Relaxed point defects in Sr4Sn4O11 (P1)

Each is one defect in a periodic cell, named by the atoms that it adds and removes. Nearby atoms may have rearranged, and its site needn't be the most stable one. Unless it was free, the lattice is the bulk crystal's, which may come from another functional.

One interstitial Zn atom (O44Sn16Sr16Zn, charge +2), loosely relaxed in r2SCAN:
77
Lattice="-5.5398 5.6351 -8.1771 0.382 11.3941 0.0381 11.4945 -0.0177 -0.0349" pbc="T T T"
O -2.969 5.79 -8.153
Sr 0.262 5.752 -8.172
Sr 3.243 8.752 -8.158
O 2.725 6.21 -8.125
Sr -2.461 8.557 -8.117
Sr 6.125 11.331 -8.081
Sr 0.453 11.382 -8.13
O 3.012 11.589 -8.112
O -2.797 11.768 -8.125
Sr 3.556 14.324 -8.106
O -4.66 14.436 -8.059
Sr -2.141 14.373 -7.947
O -1.178 9.979 -6.587
O -0.952 7.111 -6.483
O 4.841 7.094 -6.395
O 4.557 9.932 -6.351
O 5.066 12.798 -6.352
O -0.674 12.845 -6.295
O -0.936 15.697 -6.267
O 4.781 15.681 -6.31
Sn -2.61 5.879 -6.159
Sn 3.149 5.95 -6.154
Sn 6.117 8.665 -6.177
Sn 0.643 14.467 -6.156
Sn 0.343 8.707 -6.126
Sn -2.355 11.54 -6.063
Sn 3.353 11.589 -6.135
Sn 6.387 14.369 -6.077
O 1.543 4.664 -5.978
O -3.779 7.5 -5.969
O 1.646 10.344 -5.887
O 7.437 10.285 -5.877
O 7.309 4.544 -5.835
O 2.231 13.264 -5.831
O 1.935 7.524 -5.71
O 7.969 13.109 -5.607
Sr 3.079 3.289 -4.157
Sr 0.191 5.914 -4.232
Sr 5.97 5.862 -4.152
Sr 8.666 8.721 -4.166
Sr 3.277 8.936 -4.17
Sr 0.703 12.022 -4.223
O 5.581 2.961 -4.079
O 0.017 3.122 -4.1
O -2.296 5.903 -4.139
O -0.157 8.477 -4.125
O 5.876 8.497 -4.089
O -1.778 11.201 -4.076
O 3.639 11.478 -4.142
Sr 6.135 11.667 -4.128
Sr -2.636 3.309 -4.049
O 3.45 5.873 -4.047
Zn -0.574 9.958 -3.026
O 1.378 10.151 -2.431
O 7.325 10.25 -2.361
O 7.274 4.48 -2.3
O 1.507 4.674 -2.283
Sn 8.799 6.092 -2.06
O -0.995 1.52 -1.966
Sn 5.886 3.031 -2.034
Sn 0.128 3.177 -2.023
Sn 3.138 5.927 -1.985
Sn 5.979 8.784 -2.034
Sn 3.215 11.727 -2.039
Sn 8.875 11.85 -2.038
O 4.727 1.378 -1.853
O 4.307 9.942 -1.857
O 4.292 4.273 -1.765
O 10.062 4.425 -1.828
O 4.828 7.113 -1.762
Sn 0.967 8.161 -1.845
O -0.848 7.28 -1.625
O 10.024 10.269 -1.48
O 0.538 3.15 -0.014
O 6.298 3.055 -0.011
O 6.44 8.808 -0.022
Sr 0.337 11.419 -0.029

One interstitial Zn atom (O44Sn16Sr16Zn), loosely relaxed in r2SCAN:
77
Lattice="-5.5398 5.6351 -8.1771 0.382 11.3941 0.0381 11.4945 -0.0177 -0.0349" pbc="T T T"
Sr 0.268 5.785 -8.16
Sr 3.31 8.722 -8.185
O -3.101 5.905 -8.141
O 2.743 6.176 -8.139
Sr -2.511 8.648 -8.137
O -5.037 8.731 -8.116
Sr 6.167 11.25 -8.068
Sr 0.463 11.35 -8.133
O 2.987 11.526 -8.113
Sr 3.582 14.255 -8.125
O -2.818 11.774 -8.005
Sr -2.184 14.326 -7.96
O -4.662 14.462 -7.996
O -1.017 7.161 -6.571
O -1.151 10.013 -6.624
O -0.92 15.747 -6.48
O 4.825 7.094 -6.442
O 5.079 12.762 -6.367
O 4.784 15.642 -6.425
O 4.54 9.929 -6.33
O -0.678 12.892 -6.339
Sn -2.609 5.883 -6.159
Sn 3.167 5.927 -6.162
Sn 0.326 8.702 -6.154
Sn 0.637 14.511 -6.204
Sn 6.098 8.641 -6.119
Sn 3.35 11.582 -6.145
O 1.526 4.689 -5.964
Sn -2.357 11.551 -6.039
Sn 6.379 14.368 -6.041
O 1.637 10.345 -5.851
O 2.236 13.285 -5.894
O 7.346 4.507 -5.785
O 7.634 7.389 -5.762
O 7.459 10.229 -5.837
O 1.907 7.498 -5.676
O 7.93 13.085 -5.499
Sr 0.703 12.098 -4.287
O -0.034 3.157 -4.175
O 3.566 5.731 -4.174
O -2.139 5.777 -4.174
O -0.296 8.518 -4.224
O 5.506 2.962 -4.076
Sr 3.043 3.29 -4.139
Sr 0.282 5.923 -4.148
Sr 6.019 5.89 -4.108
O 5.738 8.58 -4.076
Sr 8.702 8.771 -4.103
Sr 3.168 8.998 -4.115
O -1.731 11.234 -4.087
O 3.61 11.55 -4.139
Sr 6.093 11.662 -4.14
Sr -2.595 3.282 -4.023
Zn -0.443 10.01 -3.049
O 1.399 10.548 -2.451
O 7.303 10.253 -2.422
O 7.331 4.382 -2.335
O 1.559 4.566 -2.232
Sn 8.858 6.05 -2.084
Sn 8.856 11.823 -2.062
O -1.107 1.54 -1.958
Sn 5.882 3.018 -2.035
Sn 0.191 3.083 -2.023
Sn 3.166 5.991 -2.019
Sn 5.942 8.838 -2.029
Sn 3.133 11.783 -2.025
O 4.75 1.351 -1.865
O 10.112 4.367 -1.814
O 5.072 7.063 -1.782
Sn 0.894 8.202 -1.79
O 4.244 9.959 -1.813
O 4.35 4.304 -1.704
O 9.976 10.189 -1.562
O -0.836 7.148 -1.526
Sr 11.764 11.387 -0.083
O 6.357 3.025 -0.012
O 6.525 8.878 -0.05

One interstitial Zn atom (O44Sn16Sr16Zn, charge +1, atomic moments summing to 0.9 μB), loosely relaxed in r2SCAN:
77
Lattice="-5.5398 5.6351 -8.1771 0.382 11.3941 0.0381 11.4945 -0.0177 -0.0349" pbc="T T T"
Sr 0.257 5.782 -8.15
O 0.802 8.66 -8.18
Sr 3.306 8.738 -8.192
O -3.063 5.875 -8.134
O 2.725 6.196 -8.12
Sr -2.482 8.59 -8.134
O -5.02 8.751 -8.127
Sr 6.144 11.29 -8.108
Sr 0.475 11.356 -8.144
O 3.02 11.557 -8.123
O -2.799 11.773 -8.093
Sr 3.578 14.284 -8.11
O -4.68 14.472 -8.048
Sr -2.18 14.349 -7.939
O -1.156 10 -6.613
O -1.001 7.155 -6.509
O 4.813 7.107 -6.404
O 5.077 12.781 -6.371
O -0.906 15.744 -6.43
O 4.788 15.67 -6.356
O 4.553 9.937 -6.334
O -0.675 12.864 -6.334
Sn -2.61 5.877 -6.152
Sn 0.64 14.489 -6.191
Sn 3.152 5.94 -6.146
Sn 0.337 8.707 -6.132
Sn 6.112 8.654 -6.143
Sn -2.35 11.544 -6.068
Sn 3.356 11.585 -6.148
Sn 6.384 14.369 -6.068
O 1.547 4.667 -5.957
O 1.646 10.345 -5.875
O 7.467 10.251 -5.862
O 2.236 13.272 -5.871
O 7.343 4.502 -5.808
O 7.64 7.396 -5.81
O 1.901 7.496 -5.669
O 7.952 13.094 -5.587
Sr 0.712 12.06 -4.261
O -0.04 3.145 -4.173
O -2.199 5.798 -4.155
Sr 0.24 5.91 -4.177
Sr 3.244 8.957 -4.17
Sr 6.111 11.661 -4.151
O 5.547 2.951 -4.081
Sr 3.064 3.281 -4.144
O 3.516 5.821 -4.089
Sr 6.012 5.873 -4.143
O -0.209 8.514 -4.149
O 5.799 8.558 -4.076
Sr 8.677 8.751 -4.124
O -1.77 11.241 -4.087
O 3.617 11.512 -4.146
Sr -2.605 3.271 -4.024
Zn -0.554 10.016 -3.043
O 1.351 10.284 -2.422
O 7.294 10.265 -2.394
O 7.324 4.42 -2.312
O 1.559 4.667 -2.257
Sn 8.85 6.061 -2.083
Sn 5.91 2.998 -2.035
Sn 0.196 3.099 -2.031
Sn 3.178 5.93 -1.993
Sn 5.953 8.811 -2.026
Sn 3.172 11.726 -2.022
Sn 8.831 11.845 -2.035
O -1.143 1.564 -1.945
O 4.705 1.376 -1.843
O 10.141 4.419 -1.815
O 4.906 7.095 -1.765
Sn 0.957 8.208 -1.84
O 4.26 9.931 -1.821
O 4.359 4.285 -1.718
O -0.83 7.259 -1.61
O 9.967 10.234 -1.518
Sr 11.772 11.415 -0.076
O 6.503 8.828 -0.043

One interstitial Al atom (AlO44Sn16Sr16, charge +3), loosely relaxed in r2SCAN:
77
Lattice="-5.5398 5.6351 -8.1771 0.382 11.3941 0.0381 11.4945 -0.0177 -0.0349" pbc="T T T"
O -2.984 5.791 -8.14
Sr 0.327 5.803 -8.103
O 2.836 6.11 -8.147
Sr -2.537 8.598 -8.056
Sr 3.263 8.75 -8.134
Sr 6.124 11.308 -8.074
Sr 0.517 11.435 -8.12
O 3.063 11.552 -8.107
O -2.818 11.817 -8.122
Sr 3.569 14.344 -8.112
O -4.653 14.49 -8.04
Sr -2.134 14.391 -7.897
O -1.119 10.044 -6.733
O -1.003 7.163 -6.499
O 4.788 7.131 -6.387
O 5.09 12.805 -6.356
O -1.286 4.34 -6.285
O 4.58 9.957 -6.308
O -0.659 12.876 -6.262
O 4.809 15.696 -6.281
Sn -2.609 5.881 -6.15
Sn 6.1 8.663 -6.156
Sn 0.655 14.493 -6.16
Sn 3.151 5.954 -6.129
Sn 0.31 8.736 -6.147
Sn -2.304 11.532 -6.072
Sn 3.377 11.604 -6.138
Sn 6.408 14.36 -6.051
O 1.554 4.683 -5.981
O -3.864 7.43 -5.93
O 7.511 10.23 -5.885
O 1.659 10.335 -5.882
O 2.258 13.294 -5.904
O 7.351 4.499 -5.81
O 1.863 7.501 -5.699
O 7.987 13.058 -5.562
Sr 3.086 3.313 -4.178
Sr 0.185 5.948 -4.213
Sr 5.977 5.861 -4.169
O -0.349 8.574 -4.157
Sr 3.246 8.954 -4.184
Sr 6.141 11.655 -4.151
Sr 0.833 12.092 -4.213
O 5.587 2.934 -4.059
O 0.104 3.152 -4.09
O -2.297 5.917 -4.133
O 5.85 8.505 -4.071
Sr 8.567 8.656 -4.116
O -1.574 11.084 -4.125
O 3.598 11.532 -4.139
Sr -2.619 3.311 -4.039
O 3.434 5.888 -4.021
Al -0.581 9.98 -3.135
O 1.085 10.129 -2.541
O 7.295 10.241 -2.367
O 7.24 4.485 -2.293
O 1.451 4.743 -2.205
Sn 8.801 6.082 -2.052
O -0.915 1.465 -2.015
Sn 5.853 3.054 -2.018
Sn 0.117 3.19 -2.018
Sn 3.152 5.915 -1.96
Sn 5.912 8.816 -2.023
Sn 3.319 11.812 -1.999
Sn 8.887 11.817 -2.046
O 4.844 1.3 -1.869
O 4.198 9.914 -1.882
O 4.207 4.198 -1.771
O 10.016 4.38 -1.849
Sn 0.987 8.149 -1.773
O 4.838 7.093 -1.75
O 10.005 10.118 -1.706
O -0.809 7.255 -1.623
Sr 11.821 11.412 -0.062
O 6.34 2.983 -0.026
O 0.482 3.125 -0.002
O 6.415 8.83 -0.029

One interstitial Al atom (AlO44Sn16Sr16, charge +1), loosely relaxed in r2SCAN:
77
Lattice="-5.5398 5.6351 -8.1771 0.382 11.3941 0.0381 11.4945 -0.0177 -0.0349" pbc="T T T"
O 0.868 8.607 -8.174
Sr 6.144 11.258 -8.153
Sr 0.327 5.829 -8.076
O -3.123 5.914 -8.068
O 2.815 6.049 -8.124
Sr -2.549 8.568 -8.109
Sr 0.564 11.374 -8.131
O 3.085 11.541 -8.124
O -2.808 11.84 -8.121
Sr 3.622 14.319 -8.104
O -5.058 8.763 -8.043
O -4.719 14.556 -8.047
Sr -2.236 14.378 -7.846
O -1.12 10.034 -6.771
O -1.042 7.212 -6.508
O -0.839 15.825 -6.546
O 4.754 7.145 -6.396
O 5.122 12.79 -6.401
O -0.656 12.868 -6.377
O 4.568 9.942 -6.307
O 4.826 15.699 -6.288
Sn 3.394 11.599 -6.159
Sn 0.644 14.504 -6.227
Sn -2.606 5.877 -6.13
Sn 3.152 5.95 -6.104
Sn 0.307 8.74 -6.141
Sn 6.109 8.652 -6.102
Sn -2.29 11.531 -6.1
Sn 6.405 14.36 -6.048
O 1.586 4.669 -5.936
O 1.633 10.355 -5.859
O 2.277 13.302 -5.914
O 7.412 4.425 -5.775
O 7.554 10.213 -5.822
O 7.556 7.316 -5.711
O 1.827 7.477 -5.638
O 7.993 13.055 -5.588
O -0.106 3.206 -4.283
O -2.195 5.778 -4.152
Sr 0.221 5.908 -4.163
O -0.388 8.628 -4.163
Sr 3.24 8.965 -4.213
O -1.553 11.189 -4.159
O 3.642 11.524 -4.186
Sr 6.134 11.663 -4.176
Sr 0.856 12.153 -4.223
O 5.558 2.917 -4.062
Sr 3.066 3.318 -4.13
Sr 6.03 5.83 -4.145
Sr -2.576 3.24 -3.961
O 3.524 5.889 -4.034
O 5.767 8.536 -4.047
Sr 8.55 8.694 -4.04
Al -0.634 10.047 -3.166
O 0.973 10.246 -2.509
O 7.217 10.24 -2.405
O 7.314 4.405 -2.285
O 1.489 4.981 -2.224
Sn 8.884 6.043 -2.079
Sn 5.908 2.985 -2.01
Sn 0.289 3.064 -2.047
Sn 3.225 5.923 -1.959
Sn 5.886 8.804 -1.998
Sn 3.28 11.728 -1.975
Sn 8.792 11.842 -2.016
O 10.208 1.559 -1.919
O 4.809 1.299 -1.821
O 10.177 4.42 -1.836
O 4.946 7.009 -1.764
Sn 0.986 8.223 -1.797
O 4.146 9.807 -1.808
O 9.861 10.079 -1.794
O 4.279 4.189 -1.749
O -0.795 7.296 -1.624
Sr 11.367 0.075 -0.132
O 6.55 8.791 -0.064
Sr 8.94 3.085 -0.047

One interstitial Al atom (AlO44Sn16Sr16, charge +2, atomic moments summing to 0.9 μB), loosely relaxed in r2SCAN:
77
Lattice="-5.5398 5.6351 -8.1771 0.382 11.3941 0.0381 11.4945 -0.0177 -0.0349" pbc="T T T"
Sr 0.324 5.829 -8.079
O -3.086 5.891 -8.11
O 2.832 6.063 -8.134
Sr -2.541 8.597 -8.091
O -5.062 8.755 -8.1
Sr 6.126 11.278 -8.125
Sr 0.557 11.414 -8.134
O 3.092 11.549 -8.115
O -2.818 11.827 -8.125
Sr 3.603 14.319 -8.103
O -4.704 14.527 -8.045
Sr -2.208 14.378 -7.857
O -1.104 10.053 -6.765
O -1.043 7.212 -6.509
O -0.845 15.809 -6.47
O 4.756 7.151 -6.392
O 5.105 12.795 -6.372
O 4.581 9.954 -6.297
O -0.665 12.884 -6.323
O 4.826 15.701 -6.277
Sn 0.65 14.504 -6.199
Sn -2.605 5.881 -6.144
Sn 3.151 5.951 -6.112
Sn 0.31 8.741 -6.148
Sn 6.108 8.655 -6.125
Sn -2.296 11.529 -6.092
Sn 3.384 11.598 -6.144
Sn 6.407 14.358 -6.047
O 1.579 4.669 -5.947
O 7.547 10.206 -5.855
O 1.651 10.347 -5.87
O 2.265 13.295 -5.904
O 7.403 4.441 -5.797
O 7.565 7.331 -5.781
O 1.832 7.478 -5.665
O 7.986 13.049 -5.582
O -0.034 3.187 -4.198
Sr 3.081 3.316 -4.151
O -2.212 5.805 -4.152
Sr 6.017 5.842 -4.155
Sr 0.218 5.928 -4.17
O -0.359 8.617 -4.161
Sr 3.247 8.945 -4.209
Sr 6.13 11.654 -4.172
Sr 0.834 12.125 -4.234
O 5.574 2.919 -4.058
Sr 8.554 8.68 -4.06
O -1.57 11.147 -4.147
O 3.612 11.526 -4.15
Sr -2.587 3.258 -3.99
O 3.491 5.897 -4.029
O 5.801 8.538 -4.05
Al -0.614 10.025 -3.152
O 1.011 10.222 -2.508
O 7.23 10.254 -2.381
O 7.311 4.412 -2.287
O 1.493 4.847 -2.225
Sn 8.865 6.051 -2.075
Sn 5.893 3.005 -2.012
Sn 0.226 3.104 -2.037
Sn 3.197 5.917 -1.961
Sn 5.877 8.825 -2.001
Sn 3.28 11.769 -1.985
Sn 8.82 11.827 -2.027
O -1.175 1.552 -1.935
O 4.793 1.307 -1.835
O 4.275 4.207 -1.754
O 10.147 4.409 -1.831
O 4.898 7.053 -1.76
Sn 0.992 8.201 -1.791
O 4.142 9.863 -1.827
O 9.9 10.081 -1.768
O -0.785 7.273 -1.637
Sr 11.38 0.052 -0.12
O 6.505 8.785 -0.053
O 6.389 2.961 -0.01
Sr 8.898 3.093 -0.024

One interstitial B atom (BO44Sn16Sr16, charge +3), loosely relaxed in r2SCAN:
77
Lattice="-5.5398 5.6351 -8.1771 0.382 11.3941 0.0381 11.4945 -0.0177 -0.0349" pbc="T T T"
O 2.788 5.98 -8.151
O -5 8.555 -8.165
O -2.823 5.98 -8.068
Sr 3.219 8.74 -8.088
O -4.839 14.571 -8.111
Sr 0.225 5.793 -8.025
Sr -2.463 8.661 -7.971
Sr -2.264 14.363 -7.975
Sr 6.191 5.825 -7.772
O 4.651 9.979 -6.371
O -1.094 10.054 -6.425
O -0.687 12.832 -6.438
O 5.065 12.803 -6.383
O -0.952 7.174 -6.25
O -0.946 15.662 -6.293
O 4.764 15.683 -6.27
O 4.785 7.159 -6.229
Sn 3.396 11.593 -6.186
Sn 0.618 14.412 -6.155
Sn 3.139 5.894 -6.142
Sn 0.403 8.703 -6.117
Sn 6.175 8.698 -6.093
O 1.789 10.249 -6.108
Sn -2.392 11.612 -6.124
Sn 6.354 14.386 -6.104
Sn -2.546 5.882 -6.036
O 7.505 10.265 -5.99
O 2.201 13.202 -5.954
O 1.517 4.607 -5.888
O 7.277 4.609 -5.835
O 1.929 7.446 -5.782
O 7.695 7.433 -5.753
O -3.523 13.237 -5.794
Sr 0.529 11.648 -4.48
Sr 3.038 3.206 -4.212
Sr 3.311 8.86 -4.243
O 3.533 11.464 -4.15
Sr 6.104 11.6 -4.228
O 0.009 2.846 -4.066
O 5.581 2.885 -4.1
Sr -2.636 3.202 -4.082
O -2.145 5.69 -4.072
Sr 0.29 5.934 -4.146
Sr 5.976 5.934 -4.067
O 0.162 8.823 -4.065
O -2.025 11.52 -4.117
O 3.407 5.846 -4.027
O 5.796 8.678 -4.047
Sr -2.381 8.964 -4.001
O 7.407 10.202 -2.364
O 7.247 4.428 -2.28
O 1.471 4.662 -2.246
Sn 5.861 2.99 -2.055
Sn 8.788 6.026 -2.113
O 1.011 10.605 -2.111
Sn 8.658 11.851 -2.088
Sn 0.231 3.012 -2.029
Sn 3.143 5.886 -1.993
Sn 0.762 8.424 -2.02
Sn 5.926 8.845 -2.016
Sn 3.303 11.852 -2.018
O 4.183 9.945 -1.859
B -0.262 11.115 -1.947
O -0.429 12.503 -1.857
O 5.267 12.62 -1.896
O 10.085 4.162 -1.807
O 4.838 7.098 -1.816
O -0.916 7.283 -1.803
O 10.164 10.305 -1.826
O 4.271 4.213 -1.735
O 6.222 2.934 -0.015
Sr 6.049 5.744 -0.026
Sr 11.626 5.695 -0.037
O 8.669 5.937 -0.009
O 2.725 6.09 -0.001
Sr 9.134 8.771 -0.015
O 6.458 8.88 -0.047

One interstitial B atom (BO44Sn16Sr16, charge +1), loosely relaxed in r2SCAN:
77
Lattice="-5.5398 5.6351 -8.1771 0.382 11.3941 0.0381 11.4945 -0.0177 -0.0349" pbc="T T T"
O 2.727 6.022 -8.157
Sr 0.522 11.35 -8.168
O 3.071 11.571 -8.16
O -2.781 11.706 -8.16
Sr 0.212 5.749 -8.069
Sr 3.312 8.687 -8.098
Sr 3.627 14.307 -8.14
O -4.821 14.591 -8.107
O -2.835 6.07 -8.027
O -4.98 8.642 -8.007
Sr -2.46 8.632 -7.987
Sr -2.274 14.329 -7.989
Sr -5.259 5.905 -7.862
O -0.671 12.808 -6.486
O -0.933 15.702 -6.457
O 4.619 9.948 -6.374
O -1.137 10.007 -6.401
O 5.077 12.811 -6.42
O 4.822 7.12 -6.268
O -0.899 7.158 -6.315
O 4.747 15.665 -6.287
Sn 3.161 5.903 -6.162
Sn 3.4 11.581 -6.17
Sn 0.616 14.425 -6.187
Sn 0.414 8.716 -6.1
Sn 6.199 8.703 -6.056
Sn -2.367 11.616 -6.113
Sn 6.366 14.412 -6.127
Sn -2.531 5.9 -6.042
O 1.728 10.313 -5.978
O 1.546 4.626 -5.91
O 7.282 4.626 -5.855
O 7.512 10.308 -5.894
O 2.219 13.21 -5.87
O 1.994 7.502 -5.808
O -3.511 13.251 -5.802
O 7.736 7.446 -5.627
Sr 0.541 11.8 -4.334
O -0.169 2.994 -4.245
Sr 3.074 3.239 -4.199
Sr 0.292 5.947 -4.203
Sr 3.331 8.869 -4.236
O 3.691 11.417 -4.195
Sr 6.146 11.664 -4.243
O 5.593 2.911 -4.116
Sr -2.638 3.213 -4.08
O -2.12 5.673 -4.087
Sr 6.012 5.948 -4.105
O 0.095 8.653 -4.07
O -2.001 11.572 -4.108
O 3.464 5.867 -4.049
O 5.769 8.615 -4.045
Sr -2.402 9.004 -3.999
O 7.286 10.305 -2.428
O 7.232 4.488 -2.318
O 1.418 4.971 -2.245
Sn 5.903 3.001 -2.054
Sn 0.35 3.075 -2.088
Sn 8.859 5.994 -2.1
O 0.748 10.489 -2.144
Sn 8.61 11.895 -2.073
Sn 3.182 5.903 -1.999
Sn 0.787 8.373 -2.028
Sn 6.009 8.786 -2.017
Sn 3.371 11.764 -2.041
O 9.899 10.1 -1.851
B -0.532 10.926 -1.932
O 5.285 12.658 -1.873
O 4.228 4.157 -1.781
O 10.087 4.216 -1.79
O 4.883 7.044 -1.794
O 4.293 9.878 -1.785
O -0.713 12.296 -1.771
O -0.881 7.241 -1.714
O 6.276 3.043 -0.008
Sr 11.671 5.642 -0.018
O 6.568 8.827 -0.045

One interstitial B atom (BO44Sn16Sr16, charge +2, atomic moments summing to 0.9 μB), loosely relaxed in r2SCAN:
77
Lattice="-5.5398 5.6351 -8.1771 0.382 11.3941 0.0381 11.4945 -0.0177 -0.0349" pbc="T T T"
O 2.776 6.009 -8.159
O 3.097 11.563 -8.167
Sr 3.62 14.346 -8.163
Sr 0.237 5.762 -8.054
O -2.841 6.024 -8.061
O -5.007 8.615 -8.079
Sr 3.267 8.716 -8.079
O -4.834 14.578 -8.108
Sr -2.462 8.65 -7.98
Sr -2.272 14.341 -7.983
Sr 6.207 5.855 -7.838
O -0.679 12.818 -6.465
O -1.125 10.024 -6.4
O 4.633 9.965 -6.354
O 5.065 12.811 -6.4
O -0.934 15.686 -6.396
O -0.918 7.158 -6.309
O 4.76 15.676 -6.28
Sn 3.156 5.901 -6.153
O 4.81 7.141 -6.242
Sn 3.395 11.588 -6.17
Sn 0.618 14.419 -6.168
Sn 0.406 8.71 -6.108
Sn 6.19 8.702 -6.076
Sn -2.38 11.616 -6.118
Sn 6.361 14.399 -6.115
Sn -2.534 5.892 -6.049
O 1.753 10.285 -6.029
O 1.537 4.618 -5.904
O 7.504 10.293 -5.936
O 2.208 13.204 -5.889
O 7.282 4.62 -5.85
O 1.971 7.483 -5.812
O -3.517 13.246 -5.801
O 7.729 7.447 -5.704
Sr 0.533 11.732 -4.404
O -0.11 2.939 -4.166
Sr 3.061 3.235 -4.199
Sr 0.292 5.944 -4.178
Sr 3.329 8.856 -4.24
O 3.616 11.432 -4.16
Sr 6.129 11.629 -4.232
O 5.589 2.896 -4.107
Sr -2.639 3.213 -4.084
O -2.129 5.685 -4.086
Sr 5.999 5.946 -4.089
O 0.115 8.704 -4.067
O -2.018 11.552 -4.111
O 3.438 5.866 -4.042
O 5.795 8.64 -4.043
Sr -2.402 8.992 -3.996
O 7.328 10.277 -2.387
O 7.241 4.47 -2.308
O 1.435 4.837 -2.246
Sn 0.294 3.038 -2.058
Sn 5.889 3.002 -2.055
Sn 8.834 6.004 -2.105
O 0.866 10.532 -2.134
Sn 8.645 11.885 -2.081
Sn 3.158 5.899 -1.997
Sn 0.775 8.389 -2.023
Sn 5.969 8.815 -2.013
Sn 3.357 11.812 -2.026
B -0.415 10.998 -1.946
O 5.277 12.647 -1.874
O 4.245 4.184 -1.77
O 10.088 4.17 -1.799
O 4.854 7.078 -1.801
O 4.24 9.915 -1.815
O 10.014 10.178 -1.848
O -0.595 12.379 -1.824
O -0.888 7.241 -1.744
O 6.253 3.011 -0.014
Sr 6.057 5.733 -0.007
Sr 11.652 5.663 -0.022
O 2.745 6.072 0.011
O 6.527 8.839 -0.044

One interstitial Cu atom (CuO44Sn16Sr16, charge +1), loosely relaxed in r2SCAN:
77
Lattice="-5.5398 5.6351 -8.1771 0.382 11.3941 0.0381 11.4945 -0.0177 -0.0349" pbc="T T T"
Sr 0.215 5.737 -8.188
O 0.742 8.684 -8.169
O 2.868 11.606 -8.151
Sr -5.484 5.75 -8.122
O 2.826 5.874 -8.127
O -2.976 6.02 -8.101
O -4.903 8.68 -8.132
Sr 3.274 8.661 -8.125
Sr 0.187 11.257 -8.06
Sr -5.273 11.394 -8.094
O -2.706 11.601 -8.074
O -4.844 14.448 -8.131
Sr -2.287 14.361 -8.086
Sr 3.59 14.622 -7.912
O 4.814 7.161 -6.455
O 4.596 10.011 -6.503
O -0.903 7.096 -6.371
O -1.22 9.911 -6.363
O 5.001 12.853 -6.395
O -0.935 15.67 -6.442
O 4.505 4.372 -6.305
O -0.727 12.818 -6.314
Sn -2.575 5.898 -6.111
Sn 3.18 5.939 -6.116
Sn 0.37 8.679 -6.091
Sn 6.141 8.692 -6.136
Sn -2.418 11.562 -6.068
Sn 3.321 11.586 -6.15
Sn 0.609 14.396 -6.102
Sn 6.365 14.399 -6.097
O 1.581 4.585 -5.921
O 7.328 4.561 -5.886
O 1.654 10.305 -5.878
O 1.97 7.506 -5.772
O 7.423 10.291 -5.837
O -3.586 13.175 -5.756
O 2.198 13.213 -5.761
O 7.676 7.428 -5.627
Sr 6.119 11.702 -4.167
O 5.608 2.93 -4.095
O -0.1 2.979 -4.078
Sr -2.634 3.143 -4.148
Sr 3.085 3.245 -4.097
O -2.101 5.665 -4.123
O 3.53 5.795 -4.125
Sr 0.352 5.915 -4.118
Sr 6 5.909 -4.115
O 5.62 8.684 -4.132
Sr 3.125 8.961 -4.083
O 3.673 11.436 -4.137
O -2.006 11.476 -4.089
Sr 0.449 11.668 -4.087
O 0.032 8.625 -4.044
Sr -2.525 8.976 -4.015
O 7.401 4.402 -2.409
O 7.32 10.381 -2.381
O 1.619 4.433 -2.291
O 1.66 10.208 -2.277
Sn 9.003 5.842 -2.156
Sn 5.927 3.059 -2.054
Sn 3.053 6.088 -2.054
Sn 5.936 8.915 -2.142
Sn 8.956 11.771 -2.063
Sn 0.22 3.005 -2.009
Sn 0.263 8.777 -1.99
Sn 3.178 11.791 -2.041
O -0.966 1.385 -1.835
O 4.669 1.492 -1.836
O 4.411 4.422 -1.775
O -0.712 7.011 -1.841
O 10.138 9.982 -1.79
O 10.165 4.262 -1.693
O 4.88 7.206 -1.72
O 4.411 10.124 -1.694
Cu 7.476 7.376 -1.115
Sr 3.128 3.025 -0.004
O 6.573 8.771 -0.002

One interstitial Cu atom (CuO44Sn16Sr16, charge +3), loosely relaxed in r2SCAN:
77
Lattice="-5.5398 5.6351 -8.1771 0.382 11.3941 0.0381 11.4945 -0.0177 -0.0349" pbc="T T T"
Sr 5.876 5.74 -8.164
Sr 0.159 5.755 -8.184
O -3.099 6.026 -8.14
O 2.759 6.004 -8.143
O -4.965 8.633 -8.064
Sr 3.349 8.601 -8.067
O 0.797 8.724 -8.127
Sr 0.37 11.383 -8.125
O 2.923 11.552 -8.126
Sr -2.431 14.34 -8.129
Sr -5.25 11.39 -8.035
Sr 3.396 14.432 -8.016
O -0.995 7.147 -6.507
O -1.018 15.657 -6.5
O 4.769 7.112 -6.316
O 4.537 9.948 -6.302
O -1.242 9.988 -6.318
O -0.772 12.809 -6.345
O 4.943 12.802 -6.32
O 4.744 15.689 -6.335
Sn -2.441 11.619 -6.161
Sn 0.529 14.382 -6.167
O 1.535 4.528 -6.088
Sn -2.613 5.917 -6.136
Sn 3.115 5.892 -6.127
Sn 0.317 8.66 -6.107
Sn 6.121 8.659 -6.096
Sn 3.266 11.536 -6.092
Sn 6.285 14.397 -6.132
O 7.232 4.603 -5.959
O -3.584 13.251 -6.002
O 7.36 10.378 -5.922
O 2.103 13.163 -5.866
O 1.624 10.256 -5.775
O 1.868 7.421 -5.675
O 7.667 7.442 -5.584
Sr -2.67 3.141 -4.238
Sr 3.129 3.052 -4.157
O -2.037 5.698 -4.159
Sr 5.939 5.834 -4.151
O 5.685 2.932 -4.116
O -0.104 3.028 -4.115
Sr 0.566 5.628 -4.143
O 3.405 5.69 -4.085
O -0.246 8.622 -4.05
Sr 8.691 9.242 -4.149
O 3.552 11.583 -4.052
O -2.234 11.704 -4.079
Sr 0.322 11.697 -4.15
Sr 6.034 11.679 -4.138
O 5.796 8.692 -4.013
Sr 3.138 8.877 -4.03
Cu -1.33 7.291 -3.136
O 7.406 4.527 -2.397
O 1.758 4.369 -2.251
O 1.749 7.375 -2.317
O 7.293 10.325 -2.266
O 1.533 10.386 -2.304
Sn 0.309 2.888 -1.996
Sn 6.023 2.935 -2.023
Sn 3.173 5.861 -2.041
Sn 0.286 8.854 -2.005
Sn 5.848 8.894 -1.999
Sn 3.1 11.773 -1.993
Sn 8.901 11.769 -2.005
Sn 8.951 5.684 -1.922
O 10.232 1.532 -1.811
O 4.464 1.551 -1.84
O 4.594 4.398 -1.758
O 4.782 7.175 -1.843
O 10.113 10.059 -1.788
O 4.305 10.103 -1.711
O 10.397 4.355 -1.601
O 6.453 8.674 -0.079
Sr 3.135 3.054 -0.009
O 2.813 5.949 -0.021
O 0.523 8.731 0.003
